Relaxed structures: Pm-3m NbO(100) on P41212 TeO2(101)

5 cells of NbO(100) on 2 of TeO2(101), with [02-1] along [10-1]; the film is strained by +1.5% and −4.6% in the plane and +0.9% along its normal. The learned potential PET-MAD placed the film on the substrate, for up to three pairs of terminations. DFT then relaxed up to 6 Å on each side of the interface, with the rest of the substrate held and the rest of the film rigid, and the same atoms of each slab alone.

The interface (45 Nb, 125 O and 40 Te atoms), relaxed in r2SCAN+rVV10:
210
Lattice="0 8.9761 0 -9.5518 0 0 0 0 46.08" pbc="T T F"
O -5.684 0.232 6.986
O -0.908 0.232 6.986
Te -4.819 7.467 7.088
Te -0.043 7.467 7.088
O -8.831 5.413 7.229
O -4.055 5.413 7.229
O -5.524 2.971 7.487
O -0.748 2.971 7.487
Te -6.876 1.696 7.817
Te -2.1 1.696 7.817
O -6.179 6.709 8.166
O -1.404 6.709 8.166
O -8.517 8.15 8.575
O -3.741 8.15 8.575
Te -9.382 4.393 8.711
Te -4.606 4.393 8.711
O -7.988 3.124 8.967
O -3.212 3.124 8.967
O -6.44 1.051 9.554
O -1.664 1.051 9.554
Te -7.28 7.318 9.849
Te -2.504 7.318 9.849
O -7.931 5.573 9.858
O -3.155 5.573 9.858
Te -4.866 1.395 10.998
Te -0.091 1.395 10.998
O -5.422 3.183 11.21
O -0.646 3.183 11.21
O -8.893 7.744 11.159
O -4.117 7.744 11.159
O -5.924 5.796 11.717
O -1.148 5.796 11.717
Te -7.055 4.29 12.019
Te -2.279 4.29 12.019
O -6.008 0.507 12.222
O -1.233 0.507 12.222
O -8.396 1.86 12.642
O -3.62 1.86 12.642
Te -9.443 7.053 12.845
Te -4.667 7.053 12.845
O -8.319 5.567 13.132
O -3.543 5.567 13.132
O -6.507 3.693 13.721
O -1.731 3.693 13.721
O -7.82 8.14 13.656
O -3.044 8.14 13.656
Te -7.273 0.957 13.856
Te -2.497 0.957 13.856
Te -4.885 3.952 15.052
Te -0.109 3.952 15.052
O -8.895 1.215 15.187
O -4.119 1.215 15.187
O -5.432 5.744 15.253
O -0.656 5.744 15.253
O -5.931 8.317 15.776
O -1.155 8.317 15.776
Te -7.055 6.831 16.063
Te -2.279 6.831 16.063
O -6.008 3.049 16.266
O -1.233 3.049 16.266
O -8.396 4.401 16.686
O -3.62 4.401 16.686
Te -9.443 0.618 16.889
Te -4.667 0.618 16.889
O -8.319 8.109 17.176
O -3.543 8.109 17.176
O -7.82 1.705 17.699
O -3.044 1.705 17.699
O -6.507 6.234 17.765
O -1.731 6.234 17.765
Te -7.273 3.498 17.9
Te -2.497 3.498 17.9
Te -4.885 6.493 19.096
Te -0.109 6.493 19.096
O -8.895 3.756 19.231
O -4.119 3.756 19.231
O -5.432 8.285 19.296
O -0.656 8.285 19.296
O -5.931 1.882 19.82
O -1.155 1.882 19.82
Te -7.055 0.396 20.107
Te -2.279 0.396 20.107
O -6.008 5.59 20.31
O -1.233 5.59 20.31
O -8.396 6.942 20.73
O -3.62 6.942 20.73
Te -4.608 3.083 20.94
Te -9.483 3.294 20.958
O -3.54 1.571 21.275
O -8.447 1.727 21.319
O -2.899 4.132 21.613
O -7.835 4.314 21.792
O -1.531 8.746 21.765
O -6.618 8.755 21.776
Te -2.563 5.95 21.943
Te -7.206 6.123 21.917
Te -9.55 0.379 22.835
O -0.908 1.928 23.235
O -4.16 5.653 23.294
O -8.877 6.34 23.306
O -5.472 2.486 24.099
O -0.992 8.262 24.282
O -1.641 5.562 24.597
O -4.516 8.717 24.59
Te -3.91 1.438 24.652
Te -7.177 3.186 24.7
O -6.29 5.229 24.749
O -8.014 1.419 24.75
Te -0.13 6.697 24.94
Te -1.097 3.592 24.978
Te -4.669 6.076 25.068
Te -7.25 8.835 25.959
Te -1.181 1.082 26.528
O -4.174 4.729 26.487
O -4.272 1.792 26.611
O -6.719 2.932 26.582
O -0.828 4.263 26.92
O -2.069 6.891 27.035
O -6.262 7.171 27.032
O -7.902 5.177 27.091
Nb -5.938 1.461 27.904
Nb -3.203 1.946 28.418
Nb -7.133 3.869 28.384
Nb -4.152 4.718 28.404
Nb -1.338 5.556 28.445
O -4.175 0.126 28.472
Nb -8.884 0.21 28.474
Nb -0.349 2.954 28.489
Nb -7.885 6.51 28.456
Nb -2.291 8.159 28.461
O -8.007 2.016 28.552
O -0.207 7.343 28.584
Nb -5.203 7.422 28.61
O -2.35 3.756 28.722
O -6.002 5.504 28.838
O -6.063 1.126 30.521
Nb -1.295 1.097 30.502
O -3.225 1.939 30.541
Nb -5.124 2.895 30.521
Nb -8.914 4.716 30.524
Nb -3.181 6.451 30.513
Nb -6.962 8.346 30.535
O -8.898 0.233 30.563
O -0.35 2.907 30.571
O -7.04 3.767 30.562
O -4.136 4.672 30.611
O -1.277 5.58 30.565
O -7.963 6.529 30.567
O -2.201 8.26 30.573
O -5.062 7.385 30.665
O -4.143 0.205 32.642
O -7.969 2.005 32.639
O -2.24 3.796 32.625
O -6.061 5.593 32.627
O -0.323 7.388 32.624
Nb -8.919 0.208 32.696
Nb -6.051 1.114 32.673
Nb -3.2 2 32.68
Nb -0.335 2.893 32.682
Nb -7.012 3.797 32.688
Nb -4.168 4.666 32.683
Nb -1.279 5.593 32.699
Nb -7.961 6.499 32.675
Nb -5.117 7.397 32.734
Nb -2.237 8.28 32.689
Nb -1.287 1.102 34.729
Nb -5.107 2.897 34.729
Nb -8.928 4.692 34.729
Nb -3.197 6.487 34.729
Nb -7.018 8.283 34.729
O -8.926 0.206 34.8
O -6.058 1.102 34.806
O -3.195 2.001 34.8
O -0.327 2.897 34.806
O -7.016 3.796 34.8
O -4.148 4.692 34.806
O -1.285 5.591 34.8
O -7.969 6.487 34.806
O -5.105 7.387 34.8
O -2.238 8.283 34.806
O -4.154 0.205 36.819
O -7.974 2.001 36.819
O -2.243 3.796 36.819
O -6.064 5.591 36.819
O -0.333 7.386 36.819
Nb -8.924 0.203 37.022
Nb -6.07 1.094 37.001
Nb -3.193 1.998 37.022
Nb -0.339 2.889 37.001
Nb -7.014 3.794 37.022
Nb -4.16 4.685 37.001
Nb -1.282 5.589 37.022
Nb -7.981 6.48 37.001
Nb -5.103 7.384 37.022
Nb -2.25 8.275 37.001
Nb -1.291 1.107 38.919
Nb -5.112 2.903 38.919
Nb -8.933 4.698 38.919
Nb -3.202 6.493 38.919
Nb -7.022 8.288 38.919
O -8.926 0.205 39.037
O -3.195 2 39.037
O -7.016 3.796 39.037
O -1.284 5.591 39.037
O -5.105 7.386 39.037
O -6.063 1.103 39.061
O -0.332 2.898 39.061
O -4.153 4.693 39.061
O -7.973 6.488 39.061
O -2.242 8.284 39.061

The strained slab of Pm-3m NbO(100) alone (45 Nb and 45 O atoms), relaxed in r2SCAN+rVV10:
90
Lattice="0 8.9761 0 -9.5518 0 0 0 0 25.6" pbc="T T F"
O -4.244 0.224 7.21
O -8.064 2.02 7.21
O -2.334 3.814 7.186
O -6.154 5.609 7.192
O -0.425 7.402 7.205
Nb -9.02 0.222 7.85
Nb -6.155 1.121 7.798
Nb -3.285 2.021 7.849
Nb -0.427 2.916 7.796
Nb -7.107 3.816 7.85
Nb -4.244 4.711 7.795
Nb -1.38 5.605 7.85
Nb -8.063 6.506 7.796
Nb -5.201 7.402 7.849
Nb -2.333 8.302 7.798
Nb -1.38 1.122 9.746
Nb -5.199 2.917 9.748
Nb -9.021 4.712 9.749
Nb -3.289 6.505 9.747
Nb -7.109 8.301 9.746
O -9.02 0.223 9.917
O -6.153 1.121 9.913
O -3.292 2.015 9.918
O -0.416 2.913 9.914
O -7.111 3.812 9.917
O -4.244 4.712 9.915
O -1.377 5.611 9.918
O -8.068 6.508 9.914
O -5.197 7.406 9.918
O -2.334 8.302 9.913
O -4.243 0.222 11.957
Nb -6.153 1.12 12.015
O -8.064 2.017 11.957
Nb -0.422 2.915 12.015
O -2.333 3.813 11.953
Nb -4.243 4.71 12.015
O -6.154 5.608 11.954
Nb -8.064 6.506 12.015
O -0.423 7.403 11.956
Nb -2.333 8.302 12.015
Nb -9.02 0.223 12.057
Nb -3.289 2.018 12.058
Nb -7.11 3.813 12.058
Nb -1.378 5.608 12.058
Nb -5.199 7.404 12.058
O -9.019 0.224 14.145
Nb -1.379 1.12 14.074
O -3.288 2.02 14.145
Nb -5.2 2.916 14.074
O -7.108 3.815 14.145
Nb -9.021 4.711 14.074
O -1.377 5.61 14.145
Nb -3.29 6.506 14.074
O -5.198 7.405 14.145
Nb -7.11 8.301 14.074
O -6.151 1.12 14.151
O -0.42 2.916 14.151
O -4.241 4.711 14.151
O -8.061 6.506 14.151
O -2.33 8.301 14.151
O -4.246 0.224 16.164
O -8.067 2.019 16.164
O -2.336 3.814 16.164
O -6.157 5.61 16.164
O -0.425 7.405 16.164
Nb -6.163 1.113 16.346
Nb -0.432 2.908 16.346
Nb -4.253 4.703 16.346
Nb -8.073 6.498 16.346
Nb -2.342 8.294 16.346
Nb -9.017 0.222 16.368
Nb -3.285 2.017 16.368
Nb -7.106 3.812 16.368
Nb -1.375 5.607 16.368
Nb -5.196 7.403 16.368
Nb -1.384 1.126 18.264
Nb -5.205 2.921 18.264
Nb -9.025 4.716 18.264
Nb -3.294 6.512 18.264
Nb -7.115 8.307 18.264
O -9.018 0.224 18.383
O -6.156 1.121 18.407
O -3.287 2.019 18.383
O -0.425 2.916 18.407
O -7.108 3.814 18.383
O -4.245 4.712 18.407
O -1.377 5.609 18.383
O -8.066 6.507 18.407
O -5.198 7.405 18.383
O -2.335 8.302 18.407
